Relaxed structures from a DFT study of these cases:
- a single Mo adatom on bare β-Mo2N(001)
- a 2-atom Mo cluster on bare β-Mo2N(001)
- a 3-atom Mo cluster on bare β-Mo2N(001)
- a 4-atom Mo cluster on bare β-Mo2N(001)
- a 5-atom Mo cluster on bare β-Mo2N(001)
- a 6-atom Mo cluster on bare β-Mo2N(001)

They can include metastable forms and reference structures, such as a clean host or a free molecule. Learned potentials proposed many of the starting structures, and made any amorphous part.

A slab (Mo69N32, net moment 3.3 μB), relaxed in r2SCAN+rVV10 with the first 48 atoms held:
101
Lattice="12.0144 0 0 0 12.0144 0 0 0 24.9" pbc="T T F"
Mo 3.004 0 2
Mo 9.011 0 2
Mo 0 3.004 2
Mo 6.007 3.004 2
Mo 3.004 6.007 2
Mo 9.011 6.007 2
Mo 0 9.011 2
Mo 6.007 9.011 2
N 4.505 1.502 2.11
N 10.513 1.502 2.11
N 1.502 4.505 2.11
N 7.509 4.505 2.11
N 4.505 7.509 2.11
N 10.513 7.509 2.11
N 1.502 10.513 2.11
N 7.509 10.513 2.11
Mo 0 0 2.221
Mo 6.007 0 2.221
Mo 3.004 3.004 2.221
Mo 9.011 3.004 2.221
Mo 0 6.007 2.221
Mo 6.007 6.007 2.221
Mo 3.004 9.011 2.221
Mo 9.011 9.011 2.221
Mo 1.502 1.502 3.975
Mo 7.509 1.502 3.975
Mo 4.505 4.505 3.975
Mo 10.513 4.505 3.975
Mo 1.502 7.509 3.975
Mo 7.509 7.509 3.975
Mo 4.505 10.513 3.975
Mo 10.513 10.513 3.975
N 3.004 0 4.085
N 9.011 0 4.085
N 0 3.004 4.085
N 6.007 3.004 4.085
N 3.004 6.007 4.085
N 9.011 6.007 4.085
N 0 9.011 4.085
N 6.007 9.011 4.085
Mo 4.505 1.502 4.196
Mo 10.513 1.502 4.196
Mo 1.502 4.505 4.196
Mo 7.509 4.505 4.196
Mo 4.505 7.509 4.196
Mo 10.513 7.509 4.196
Mo 1.502 10.513 4.196
Mo 7.509 10.513 4.196
Mo 5.984 6.026 5.887
N 1.507 1.501 6.059
N 7.518 1.497 6.064
Mo 3 3.007 6.137
Mo 9.057 2.96 6.083
N 4.518 4.51 6.082
N 10.521 4.51 6.076
N 1.497 7.516 6.076
N 7.501 7.515 6.059
Mo 2.951 9.044 6.075
N 4.505 10.511 6.058
N 10.511 10.508 6.062
Mo 0.011 12.006 6.146
Mo 0.018 6.007 6.191
Mo 9.127 6.116 6.244
Mo 8.997 9.015 6.179
Mo 6.043 12.008 6.186
Mo 5.924 2.898 6.268
Mo 11.989 2.971 6.281
Mo 2.971 5.982 6.253
Mo 0.029 9.05 6.295
Mo 6.098 9.107 6.252
Mo 2.96 11.964 6.284
Mo 9.019 12.003 6.3
Mo 7.554 4.52 7.907
Mo 1.432 1.486 8.039
Mo 4.505 1.483 8.032
Mo 10.549 1.49 7.967
N 6.061 6.078 7.953
Mo 10.5 7.482 8.043
Mo 1.508 10.508 7.973
Mo 4.529 10.508 8.04
Mo 7.497 10.487 7.998
Mo 10.523 10.535 8.04
Mo 7.389 1.513 8.107
Mo 4.287 4.403 8.144
Mo 1.51 4.536 8.064
Mo 10.486 4.614 8.124
Mo 1.596 7.419 8.1
Mo 7.65 7.54 8.103
N 9.091 2.915 8.245
Mo 4.431 7.415 8.181
N 2.981 9.081 8.237
N 2.907 2.883 8.321
N 0.013 6.035 8.365
N 9.066 9.095 8.382
N 6.006 11.948 8.374
N 0.003 11.984 8.371
Mo 6.047 3.173 9.726
Mo 3.429 6.129 9.828
Mo 6.144 5.609 9.928
Mo 8.753 5.889 9.883
Mo 8.437 3.593 10.153

A slab (Mo69N32, net moment 0.9 μB), relaxed in RPBE with the first 48 atoms held:
101
Lattice="12.0144 0 0 0 12.0144 0 0 0 24.9" pbc="T T F"
Mo 3.004 0 2
Mo 9.011 0 2
Mo 0 3.004 2
Mo 6.007 3.004 2
Mo 3.004 6.007 2
Mo 9.011 6.007 2
Mo 0 9.011 2
Mo 6.007 9.011 2
N 4.505 1.502 2.11
N 10.513 1.502 2.11
N 1.502 4.505 2.11
N 7.509 4.505 2.11
N 4.505 7.509 2.11
N 10.513 7.509 2.11
N 1.502 10.513 2.11
N 7.509 10.513 2.11
Mo 0 0 2.221
Mo 6.007 0 2.221
Mo 3.004 3.004 2.221
Mo 9.011 3.004 2.221
Mo 0 6.007 2.221
Mo 6.007 6.007 2.221
Mo 3.004 9.011 2.221
Mo 9.011 9.011 2.221
Mo 1.502 1.502 3.975
Mo 7.509 1.502 3.975
Mo 4.505 4.505 3.975
Mo 10.513 4.505 3.975
Mo 1.502 7.509 3.975
Mo 7.509 7.509 3.975
Mo 4.505 10.513 3.975
Mo 10.513 10.513 3.975
N 3.004 0 4.085
N 9.011 0 4.085
N 0 3.004 4.085
N 6.007 3.004 4.085
N 3.004 6.007 4.085
N 9.011 6.007 4.085
N 0 9.011 4.085
N 6.007 9.011 4.085
Mo 4.505 1.502 4.196
Mo 10.513 1.502 4.196
Mo 1.502 4.505 4.196
Mo 7.509 4.505 4.196
Mo 4.505 7.509 4.196
Mo 10.513 7.509 4.196
Mo 1.502 10.513 4.196
Mo 7.509 10.513 4.196
Mo 6 6.018 5.97
N 1.502 1.505 6.11
N 7.519 1.504 6.112
N 4.51 4.515 6.126
N 10.523 4.511 6.124
N 1.495 7.513 6.128
N 7.502 7.519 6.1
N 4.506 10.521 6.108
N 10.507 10.509 6.117
Mo 2.998 3.015 6.228
Mo 9.049 2.971 6.206
Mo 2.96 9.035 6.174
Mo 0.006 12.006 6.217
Mo 6.044 0.006 6.259
Mo 5.941 2.923 6.296
Mo 11.99 2.976 6.336
Mo 0.016 5.996 6.284
Mo 2.967 5.982 6.297
Mo 9.098 6.088 6.288
Mo 0.023 9.043 6.347
Mo 8.994 9.009 6.255
Mo 6.079 9.095 6.298
Mo 2.97 11.981 6.33
Mo 9.015 12.008 6.355
Mo 7.547 4.509 8.03
Mo 1.448 1.491 8.114
Mo 4.51 1.489 8.1
Mo 10.547 1.494 8.072
N 6.039 6.058 8.068
Mo 10.505 7.488 8.117
Mo 1.494 10.516 8.065
Mo 4.514 10.516 8.112
Mo 7.489 10.494 8.083
Mo 10.522 10.529 8.118
Mo 7.399 1.548 8.191
Mo 4.32 4.428 8.229
Mo 1.533 4.548 8.151
Mo 10.456 4.604 8.207
Mo 1.597 7.444 8.183
Mo 7.644 7.529 8.179
Mo 4.426 7.418 8.315
N 2.921 2.893 8.445
N 9.087 2.925 8.438
N 2.978 9.095 8.376
N 0.012 6.034 8.479
N 9.057 9.086 8.492
N 0 11.995 8.484
N 6 11.962 8.482
Mo 6.023 3.168 9.957
Mo 3.416 6.148 9.982
Mo 6.151 5.589 10.082
Mo 8.77 5.912 10.051
Mo 8.38 3.625 10.362

A slab (Mo69N32, net moment 0.5 μB), relaxed in r2SCAN+rVV10 with the first 48 atoms held:
101
Lattice="12.0144 0 0 0 12.0144 0 0 0 24.9" pbc="T T F"
Mo 3.004 0 2
Mo 9.011 0 2
Mo 0 3.004 2
Mo 6.007 3.004 2
Mo 3.004 6.007 2
Mo 9.011 6.007 2
Mo 0 9.011 2
Mo 6.007 9.011 2
N 4.505 1.502 2.11
N 10.513 1.502 2.11
N 1.502 4.505 2.11
N 7.509 4.505 2.11
N 4.505 7.509 2.11
N 10.513 7.509 2.11
N 1.502 10.513 2.11
N 7.509 10.513 2.11
Mo 0 0 2.221
Mo 6.007 0 2.221
Mo 3.004 3.004 2.221
Mo 9.011 3.004 2.221
Mo 0 6.007 2.221
Mo 6.007 6.007 2.221
Mo 3.004 9.011 2.221
Mo 9.011 9.011 2.221
Mo 1.502 1.502 3.975
Mo 7.509 1.502 3.975
Mo 4.505 4.505 3.975
Mo 10.513 4.505 3.975
Mo 1.502 7.509 3.975
Mo 7.509 7.509 3.975
Mo 4.505 10.513 3.975
Mo 10.513 10.513 3.975
N 3.004 0 4.085
N 9.011 0 4.085
N 0 3.004 4.085
N 6.007 3.004 4.085
N 3.004 6.007 4.085
N 9.011 6.007 4.085
N 0 9.011 4.085
N 6.007 9.011 4.085
Mo 4.505 1.502 4.196
Mo 10.513 1.502 4.196
Mo 1.502 4.505 4.196
Mo 7.509 4.505 4.196
Mo 4.505 7.509 4.196
Mo 10.513 7.509 4.196
Mo 1.502 10.513 4.196
Mo 7.509 10.513 4.196
Mo 0.041 5.964 6.009
Mo 8.967 9.051 6.011
Mo 5.989 0.019 6.145
N 1.505 1.492 6.065
N 7.503 1.508 6.064
Mo 3.023 2.985 6.145
N 4.512 4.5 6.064
N 10.509 4.502 6.068
N 1.502 7.509 6.069
N 7.506 7.505 6.068
N 4.496 10.516 6.064
N 10.513 10.513 6.069
Mo 12 0.007 6.169
Mo 9.028 2.995 6.167
Mo 5.998 6.024 6.167
Mo 3.01 8.996 6.168
Mo 3.046 0.043 6.304
Mo 9.007 0.005 6.285
Mo 0.003 2.996 6.285
Mo 5.964 2.96 6.305
Mo 8.903 5.899 6.269
Mo 3.009 6.003 6.285
Mo 6 9.014 6.285
Mo 0.108 9.118 6.269
Mo 7.526 1.445 8.047
Mo 4.505 1.501 7.985
Mo 10.511 1.5 7.981
Mo 1.485 1.56 8.047
Mo 1.518 4.492 7.984
Mo 4.449 4.522 8.047
Mo 7.526 4.522 8.045
Mo 4.504 7.507 7.981
Mo 10.515 7.51 7.988
Mo 1.485 10.496 8.043
Mo 4.564 10.495 8.047
Mo 7.495 10.529 7.984
Mo 10.4 4.443 8.112
N 0.052 5.951 8.071
Mo 7.447 7.397 8.112
Mo 1.567 7.625 8.113
N 8.955 9.063 8.073
Mo 10.63 10.576 8.113
N 5.984 0.024 8.355
N 0.04 0.081 8.359
N 8.972 2.924 8.356
N 3.027 2.981 8.355
N 5.928 5.969 8.356
N 3.084 9.051 8.359
Mo 9.2 6.197 9.788
Mo 11.813 8.808 9.805
Mo 11.743 6.3 10.116
Mo 9.304 8.738 10.117
Mo 10.466 7.46 11.723

A slab (Mo69N32), relaxed in RPBE with the first 48 atoms held:
101
Lattice="12.0144 0 0 0 12.0144 0 0 0 24.9" pbc="T T F"
Mo 3.004 0 2
Mo 9.011 0 2
Mo 0 3.004 2
Mo 6.007 3.004 2
Mo 3.004 6.007 2
Mo 9.011 6.007 2
Mo 0 9.011 2
Mo 6.007 9.011 2
N 4.505 1.502 2.11
N 10.513 1.502 2.11
N 1.502 4.505 2.11
N 7.509 4.505 2.11
N 4.505 7.509 2.11
N 10.513 7.509 2.11
N 1.502 10.513 2.11
N 7.509 10.513 2.11
Mo 0 0 2.221
Mo 6.007 0 2.221
Mo 3.004 3.004 2.221
Mo 9.011 3.004 2.221
Mo 0 6.007 2.221
Mo 6.007 6.007 2.221
Mo 3.004 9.011 2.221
Mo 9.011 9.011 2.221
Mo 1.502 1.502 3.975
Mo 7.509 1.502 3.975
Mo 4.505 4.505 3.975
Mo 10.513 4.505 3.975
Mo 1.502 7.509 3.975
Mo 7.509 7.509 3.975
Mo 4.505 10.513 3.975
Mo 10.513 10.513 3.975
N 3.004 0 4.085
N 9.011 0 4.085
N 0 3.004 4.085
N 6.007 3.004 4.085
N 3.004 6.007 4.085
N 9.011 6.007 4.085
N 0 9.011 4.085
N 6.007 9.011 4.085
Mo 4.505 1.502 4.196
Mo 10.513 1.502 4.196
Mo 1.502 4.505 4.196
Mo 7.509 4.505 4.196
Mo 4.505 7.509 4.196
Mo 10.513 7.509 4.196
Mo 1.502 10.513 4.196
Mo 7.509 10.513 4.196
N 1.504 1.496 6.116
N 7.507 1.507 6.116
N 4.51 4.503 6.116
N 10.511 4.501 6.115
Mo 0.03 5.975 6.122
N 1.505 7.509 6.116
N 7.505 7.507 6.115
Mo 8.979 9.041 6.123
N 4.5 10.514 6.116
N 10.513 10.516 6.116
Mo 5.995 0.012 6.222
Mo 11.996 0.005 6.243
Mo 3.016 2.992 6.222
Mo 9.03 2.997 6.242
Mo 6.001 6.026 6.242
Mo 3.008 8.992 6.243
Mo 3.033 0.03 6.349
Mo 9.006 0.003 6.343
Mo 0.006 2.998 6.343
Mo 5.978 2.974 6.35
Mo 8.924 5.92 6.32
Mo 3.007 6.002 6.343
Mo 6.002 9.017 6.343
Mo 0.085 9.096 6.316
Mo 1.498 1.542 8.124
Mo 4.505 1.502 8.07
Mo 7.513 1.46 8.123
Mo 10.512 1.499 8.075
Mo 1.528 4.481 8.076
Mo 4.463 4.51 8.123
Mo 7.528 4.525 8.122
Mo 4.503 7.509 8.075
Mo 10.514 7.51 8.142
Mo 1.48 10.491 8.117
Mo 4.546 10.509 8.123
Mo 7.484 10.539 8.076
Mo 10.407 4.465 8.192
N 0.057 5.947 8.216
Mo 7.469 7.404 8.192
Mo 1.54 7.619 8.192
N 8.951 9.068 8.218
Mo 10.623 10.551 8.192
N 5.981 0.026 8.479
N 0.038 0.068 8.466
N 8.975 2.933 8.461
N 3.029 2.978 8.479
N 5.937 5.972 8.462
N 3.072 9.049 8.466
Mo 9.194 6.19 9.973
Mo 11.815 8.81 10.001
Mo 11.756 6.287 10.28
Mo 9.293 8.751 10.28
Mo 10.456 7.449 11.923

A slab (Mo70N32), relaxed in PBEsol with the first 48 atoms held:
102
Lattice="12.0144 0 0 0 12.0144 0 0 0 24.9" pbc="T T F"
Mo 3.004 0 2
Mo 9.011 0 2
Mo 0 3.004 2
Mo 6.007 3.004 2
Mo 3.004 6.007 2
Mo 9.011 6.007 2
Mo 0 9.011 2
Mo 6.007 9.011 2
N 4.505 1.502 2.11
N 10.513 1.502 2.11
N 1.502 4.505 2.11
N 7.509 4.505 2.11
N 4.505 7.509 2.11
N 10.513 7.509 2.11
N 1.502 10.513 2.11
N 7.509 10.513 2.11
Mo 0 0 2.221
Mo 6.007 0 2.221
Mo 3.004 3.004 2.221
Mo 9.011 3.004 2.221
Mo 0 6.007 2.221
Mo 6.007 6.007 2.221
Mo 3.004 9.011 2.221
Mo 9.011 9.011 2.221
Mo 1.502 1.502 3.975
Mo 7.509 1.502 3.975
Mo 4.505 4.505 3.975
Mo 10.513 4.505 3.975
Mo 1.502 7.509 3.975
Mo 7.509 7.509 3.975
Mo 4.505 10.513 3.975
Mo 10.513 10.513 3.975
N 3.004 0 4.085
N 9.011 0 4.085
N 0 3.004 4.085
N 6.007 3.004 4.085
N 3.004 6.007 4.085
N 9.011 6.007 4.085
N 0 9.011 4.085
N 6.007 9.011 4.085
Mo 4.505 1.502 4.196
Mo 10.513 1.502 4.196
Mo 1.502 4.505 4.196
Mo 7.509 4.505 4.196
Mo 4.505 7.509 4.196
Mo 10.513 7.509 4.196
Mo 1.502 10.513 4.196
Mo 7.509 10.513 4.196
Mo 11.988 6.047 5.927
N 1.51 1.489 6.039
N 10.504 4.49 6
N 7.516 1.505 6.056
Mo 3.037 2.957 6.104
N 4.508 4.502 6.078
N 1.499 7.511 6.053
N 7.494 7.517 6.061
Mo 8.962 9.04 6.133
N 4.509 10.511 6.055
N 10.503 10.518 6.051
Mo 6.027 12.01 6.146
Mo 11.942 2.887 6.215
Mo 8.987 2.994 6.188
Mo 6.006 6.009 6.168
Mo 8.982 6.006 6.213
Mo 3.095 6.093 6.231
Mo 2.995 9.007 6.169
Mo 0.041 9.053 6.248
Mo 0.028 12.005 6.158
Mo 5.974 2.966 6.255
Mo 6.027 9.038 6.27
Mo 3.008 11.997 6.269
Mo 8.966 11.972 6.263
Mo 1.535 4.494 7.904
Mo 4.524 1.491 7.962
Mo 7.406 1.463 8.04
Mo 10.521 1.525 8.039
Mo 10.547 4.562 8.02
N 0.016 6.084 8.003
Mo 4.492 7.472 8.011
Mo 10.472 7.479 8.003
Mo 1.491 10.499 7.971
Mo 4.497 10.515 8.021
Mo 7.507 10.504 7.968
Mo 10.529 10.48 8.017
Mo 1.418 1.478 8.068
Mo 4.516 4.603 8.109
Mo 7.611 4.56 8.08
Mo 7.574 7.435 8.056
Mo 1.635 7.537 8.086
N 3.067 2.92 8.249
N 8.941 2.893 8.342
N 6.027 6.039 8.326
N 3.04 9.07 8.345
N 8.979 9.061 8.29
N 12.01 11.938 8.32
N 5.984 11.964 8.336
Mo 12.002 3.129 9.691
Mo 9.35 5.943 9.848
Mo 2.716 5.886 9.869
Mo 0.061 5.555 9.977
Mo 2.488 3.633 10.119
Mo 9.502 3.602 10.165

A slab (Mo70N32), relaxed in PBEsol with the first 48 atoms held:
102
Lattice="12.0144 0 0 0 12.0144 0 0 0 24.9" pbc="T T F"
Mo 3.004 0 2
Mo 9.011 0 2
Mo 0 3.004 2
Mo 6.007 3.004 2
Mo 3.004 6.007 2
Mo 9.011 6.007 2
Mo 0 9.011 2
Mo 6.007 9.011 2
N 4.505 1.502 2.11
N 10.513 1.502 2.11
N 1.502 4.505 2.11
N 7.509 4.505 2.11
N 4.505 7.509 2.11
N 10.513 7.509 2.11
N 1.502 10.513 2.11
N 7.509 10.513 2.11
Mo 0 0 2.221
Mo 6.007 0 2.221
Mo 3.004 3.004 2.221
Mo 9.011 3.004 2.221
Mo 0 6.007 2.221
Mo 6.007 6.007 2.221
Mo 3.004 9.011 2.221
Mo 9.011 9.011 2.221
Mo 1.502 1.502 3.975
Mo 7.509 1.502 3.975
Mo 4.505 4.505 3.975
Mo 10.513 4.505 3.975
Mo 1.502 7.509 3.975
Mo 7.509 7.509 3.975
Mo 4.505 10.513 3.975
Mo 10.513 10.513 3.975
N 3.004 0 4.085
N 9.011 0 4.085
N 0 3.004 4.085
N 6.007 3.004 4.085
N 3.004 6.007 4.085
N 9.011 6.007 4.085
N 0 9.011 4.085
N 6.007 9.011 4.085
Mo 4.505 1.502 4.196
Mo 10.513 1.502 4.196
Mo 1.502 4.505 4.196
Mo 7.509 4.505 4.196
Mo 4.505 7.509 4.196
Mo 10.513 7.509 4.196
Mo 1.502 10.513 4.196
Mo 7.509 10.513 4.196
Mo 0.027 5.982 5.894
N 7.508 1.502 6.042
N 4.507 4.503 6.042
N 7.501 7.526 6.049
N 4.505 10.518 6.046
Mo 5.999 0.01 6.128
N 1.511 1.5 6.051
Mo 3.042 2.949 6.089
Mo 9.005 2.994 6.122
N 10.511 4.514 6.078
N 1.515 7.519 6.056
Mo 8.978 9.058 6.067
N 10.528 10.519 6.054
Mo 0.014 0.013 6.154
Mo 11.991 2.976 6.234
Mo 8.909 5.94 6.24
Mo 5.995 6.03 6.151
Mo 3.08 6.081 6.226
Mo 3.007 9.012 6.166
Mo 0.099 9.111 6.228
Mo 3.036 0.02 6.263
Mo 5.968 2.97 6.256
Mo 5.999 9.013 6.26
Mo 8.996 12.002 6.254
N 0.105 6.077 7.916
Mo 10.536 7.533 7.941
Mo 7.499 1.439 8.012
Mo 4.513 1.5 7.951
Mo 10.537 1.498 8.016
Mo 4.498 4.516 8.009
Mo 7.495 4.524 8.026
Mo 4.491 7.506 7.966
Mo 1.475 10.495 8.028
Mo 4.531 10.523 8.012
Mo 7.483 10.551 7.955
Mo 1.453 1.577 8.055
Mo 10.388 4.314 8.138
Mo 1.454 4.438 8.077
Mo 7.493 7.392 8.074
Mo 1.555 7.624 8.097
N 8.937 9.088 8.139
Mo 10.589 10.535 8.076
N 3.083 2.967 8.233
N 0.03 0.02 8.296
N 5.984 0.007 8.322
N 8.903 2.911 8.265
N 5.937 5.999 8.313
N 3.091 9.066 8.336
Mo 0.098 3.396 9.699
Mo 9.241 6.122 9.705
Mo 11.809 8.769 9.804
Mo 11.794 6.037 9.915
Mo 9.303 8.605 10.106
Mo 10.745 7.439 11.603

A slab (Mo70N32, net moment 2.9 μB), relaxed in r2SCAN+rVV10 with the first 48 atoms held:
102
Lattice="12.0144 0 0 0 12.0144 0 0 0 24.9" pbc="T T F"
Mo 3.004 0 2
Mo 9.011 0 2
Mo 0 3.004 2
Mo 6.007 3.004 2
Mo 3.004 6.007 2
Mo 9.011 6.007 2
Mo 0 9.011 2
Mo 6.007 9.011 2
N 4.505 1.502 2.11
N 10.513 1.502 2.11
N 1.502 4.505 2.11
N 7.509 4.505 2.11
N 4.505 7.509 2.11
N 10.513 7.509 2.11
N 1.502 10.513 2.11
N 7.509 10.513 2.11
Mo 0 0 2.221
Mo 6.007 0 2.221
Mo 3.004 3.004 2.221
Mo 9.011 3.004 2.221
Mo 0 6.007 2.221
Mo 6.007 6.007 2.221
Mo 3.004 9.011 2.221
Mo 9.011 9.011 2.221
Mo 1.502 1.502 3.975
Mo 7.509 1.502 3.975
Mo 4.505 4.505 3.975
Mo 10.513 4.505 3.975
Mo 1.502 7.509 3.975
Mo 7.509 7.509 3.975
Mo 4.505 10.513 3.975
Mo 10.513 10.513 3.975
N 3.004 0 4.085
N 9.011 0 4.085
N 0 3.004 4.085
N 6.007 3.004 4.085
N 3.004 6.007 4.085
N 9.011 6.007 4.085
N 0 9.011 4.085
N 6.007 9.011 4.085
Mo 4.505 1.502 4.196
Mo 10.513 1.502 4.196
Mo 1.502 4.505 4.196
Mo 7.509 4.505 4.196
Mo 4.505 7.509 4.196
Mo 10.513 7.509 4.196
Mo 1.502 10.513 4.196
Mo 7.509 10.513 4.196
Mo 11.985 6.05 5.9
N 10.511 4.492 6.023
N 1.512 1.49 6.054
N 7.521 1.51 6.068
Mo 3.034 2.965 6.084
N 4.508 4.501 6.089
N 1.494 7.506 6.071
N 7.498 7.515 6.072
Mo 8.959 9.04 6.139
N 4.51 10.511 6.066
N 10.503 10.517 6.065
Mo 6.028 0 6.153
Mo 11.932 2.878 6.245
Mo 8.983 3.004 6.215
Mo 6.011 6.009 6.173
Mo 8.984 5.993 6.249
Mo 2.994 9.01 6.178
Mo 0.031 12.006 6.177
Mo 5.97 2.957 6.289
Mo 3.102 6.103 6.264
Mo 6.031 9.043 6.296
Mo 0.051 9.063 6.28
Mo 3.005 11.992 6.3
Mo 8.96 11.962 6.297
Mo 1.53 4.481 7.936
Mo 4.526 1.488 7.975
N 0.022 6.069 7.996
Mo 4.502 7.474 8.045
Mo 10.479 7.473 8.02
Mo 1.489 10.502 7.995
Mo 4.498 10.511 8.045
Mo 7.512 10.499 7.985
Mo 10.534 10.479 8.045
Mo 1.386 1.484 8.102
Mo 7.394 1.452 8.065
Mo 10.521 1.544 8.069
Mo 4.534 4.605 8.131
Mo 7.604 4.553 8.084
Mo 10.554 4.553 8.071
Mo 7.59 7.411 8.085
Mo 1.658 7.535 8.121
N 3.075 2.906 8.237
N 8.979 9.063 8.321
N 8.922 2.875 8.405
N 6.033 6.034 8.356
N 3.041 9.079 8.384
N 12 11.94 8.367
N 5.983 11.952 8.38
Mo 0.012 3.155 9.771
Mo 2.743 5.92 9.899
Mo 9.388 6.035 9.922
Mo 0.079 5.602 10.003
Mo 2.527 3.634 10.126
Mo 9.482 3.665 10.196

A slab (Mo70N32), relaxed in RPBE with the first 48 atoms held:
102
Lattice="12.0144 0 0 0 12.0144 0 0 0 24.9" pbc="T T F"
Mo 3.004 0 2
Mo 9.011 0 2
Mo 0 3.004 2
Mo 6.007 3.004 2
Mo 3.004 6.007 2
Mo 9.011 6.007 2
Mo 0 9.011 2
Mo 6.007 9.011 2
N 4.505 1.502 2.11
N 10.513 1.502 2.11
N 1.502 4.505 2.11
N 7.509 4.505 2.11
N 4.505 7.509 2.11
N 10.513 7.509 2.11
N 1.502 10.513 2.11
N 7.509 10.513 2.11
Mo 0 0 2.221
Mo 6.007 0 2.221
Mo 3.004 3.004 2.221
Mo 9.011 3.004 2.221
Mo 0 6.007 2.221
Mo 6.007 6.007 2.221
Mo 3.004 9.011 2.221
Mo 9.011 9.011 2.221
Mo 1.502 1.502 3.975
Mo 7.509 1.502 3.975
Mo 4.505 4.505 3.975
Mo 10.513 4.505 3.975
Mo 1.502 7.509 3.975
Mo 7.509 7.509 3.975
Mo 4.505 10.513 3.975
Mo 10.513 10.513 3.975
N 3.004 0 4.085
N 9.011 0 4.085
N 0 3.004 4.085
N 6.007 3.004 4.085
N 3.004 6.007 4.085
N 9.011 6.007 4.085
N 0 9.011 4.085
N 6.007 9.011 4.085
Mo 4.505 1.502 4.196
Mo 10.513 1.502 4.196
Mo 1.502 4.505 4.196
Mo 7.509 4.505 4.196
Mo 4.505 7.509 4.196
Mo 10.513 7.509 4.196
Mo 1.502 10.513 4.196
Mo 7.509 10.513 4.196
Mo 11.99 6.04 6.011
N 1.511 1.496 6.101
N 7.517 1.511 6.117
N 10.501 4.49 6.074
N 1.498 7.51 6.108
N 7.495 7.516 6.126
N 4.505 10.511 6.119
N 10.508 10.522 6.116
Mo 0.031 -0.001 6.242
Mo 6.024 -0.001 6.216
Mo 3.019 2.972 6.219
N 4.503 4.5 6.153
Mo 8.972 9.037 6.224
Mo 11.949 2.901 6.29
Mo 5.971 2.965 6.338
Mo 8.986 3.004 6.297
Mo 6.005 6.004 6.263
Mo 8.985 6.008 6.289
Mo 3.081 6.08 6.31
Mo 2.99 9.006 6.258
Mo 6.024 9.04 6.346
Mo 0.038 9.053 6.331
Mo 8.971 11.977 6.341
Mo 3.01 11.999 6.354
Mo 4.533 1.491 8.077
Mo 7.417 1.466 8.137
Mo 1.543 4.492 8.081
N 0.013 6.074 8.132
Mo 4.489 7.473 8.122
Mo 10.465 7.475 8.117
Mo 1.488 10.504 8.083
Mo 4.5 10.514 8.123
Mo 7.504 10.505 8.074
Mo 10.522 10.484 8.118
Mo 1.419 1.503 8.176
Mo 10.533 1.542 8.156
Mo 10.532 4.548 8.154
Mo 4.52 4.61 8.219
Mo 7.614 4.567 8.195
Mo 7.572 7.447 8.157
Mo 1.639 7.523 8.195
N 8.978 9.067 8.449
N 3.086 2.913 8.453
N 6.031 6.047 8.482
N 3.04 9.074 8.496
N 12.008 11.947 8.463
N 5.99 11.967 8.487
N 8.927 2.886 8.551
Mo 12.002 3.129 9.928
Mo 2.727 5.953 10.101
Mo 9.343 5.971 10.069
Mo 0.025 5.572 10.156
Mo 2.52 3.687 10.339
Mo 9.504 3.634 10.391

A slab (Mo70N32, net moment 2.5 μB), relaxed in r2SCAN+rVV10 with the first 48 atoms held:
102
Lattice="12.0144 0 0 0 12.0144 0 0 0 24.9" pbc="T T F"
Mo 3.004 0 2
Mo 9.011 0 2
Mo 0 3.004 2
Mo 6.007 3.004 2
Mo 3.004 6.007 2
Mo 9.011 6.007 2
Mo 0 9.011 2
Mo 6.007 9.011 2
N 4.505 1.502 2.11
N 10.513 1.502 2.11
N 1.502 4.505 2.11
N 7.509 4.505 2.11
N 4.505 7.509 2.11
N 10.513 7.509 2.11
N 1.502 10.513 2.11
N 7.509 10.513 2.11
Mo 0 0 2.221
Mo 6.007 0 2.221
Mo 3.004 3.004 2.221
Mo 9.011 3.004 2.221
Mo 0 6.007 2.221
Mo 6.007 6.007 2.221
Mo 3.004 9.011 2.221
Mo 9.011 9.011 2.221
Mo 1.502 1.502 3.975
Mo 7.509 1.502 3.975
Mo 4.505 4.505 3.975
Mo 10.513 4.505 3.975
Mo 1.502 7.509 3.975
Mo 7.509 7.509 3.975
Mo 4.505 10.513 3.975
Mo 10.513 10.513 3.975
N 3.004 0 4.085
N 9.011 0 4.085
N 0 3.004 4.085
N 6.007 3.004 4.085
N 3.004 6.007 4.085
N 9.011 6.007 4.085
N 0 9.011 4.085
N 6.007 9.011 4.085
Mo 4.505 1.502 4.196
Mo 10.513 1.502 4.196
Mo 1.502 4.505 4.196
Mo 7.509 4.505 4.196
Mo 4.505 7.509 4.196
Mo 10.513 7.509 4.196
Mo 1.502 10.513 4.196
Mo 7.509 10.513 4.196
Mo 0.025 5.985 5.88
Mo 5.994 0.013 6.125
N 1.509 1.498 6.066
N 7.507 1.51 6.054
Mo 3.042 2.947 6.07
Mo 9.018 3 6.146
N 4.505 4.502 6.054
N 10.516 4.521 6.099
N 1.505 7.51 6.072
N 7.503 7.524 6.063
Mo 8.972 9.065 6.053
N 4.498 10.512 6.056
N 10.524 10.52 6.064
Mo 0.006 0.019 6.165
Mo 5.996 6.032 6.171
Mo 3.002 9.003 6.18
Mo 3.047 0.026 6.294
Mo 5.955 2.958 6.287
Mo 11.98 2.965 6.257
Mo 8.895 5.928 6.271
Mo 3.094 6.089 6.254
Mo 5.997 9.016 6.291
Mo 0.108 9.119 6.261
Mo 8.981 11.998 6.276
N 0.078 6.051 7.931
Mo 7.506 1.434 8.035
Mo 4.509 1.5 7.973
Mo 10.541 1.515 8.046
Mo 4.498 4.533 8.035
Mo 4.482 7.501 7.992
Mo 10.527 7.534 7.978
Mo 4.536 10.519 8.035
Mo 7.484 10.538 7.985
Mo 1.431 1.58 8.084
Mo 7.504 4.515 8.053
Mo 7.491 7.376 8.101
Mo 1.556 7.609 8.131
N 8.94 9.084 8.143
Mo 1.476 10.495 8.058
Mo 10.602 10.535 8.099
N 3.084 2.973 8.233
Mo 10.41 4.315 8.17
Mo 1.426 4.405 8.168
N 0.028 0.023 8.341
N 8.9 2.909 8.326
N 5.983 0.007 8.356
N 5.936 6 8.367
N 3.095 9.062 8.378
Mo 0.131 3.401 9.806
Mo 9.234 6.137 9.761
Mo 11.836 8.801 9.823
Mo 11.78 6.081 9.965
Mo 9.316 8.612 10.152
Mo 10.749 7.476 11.671
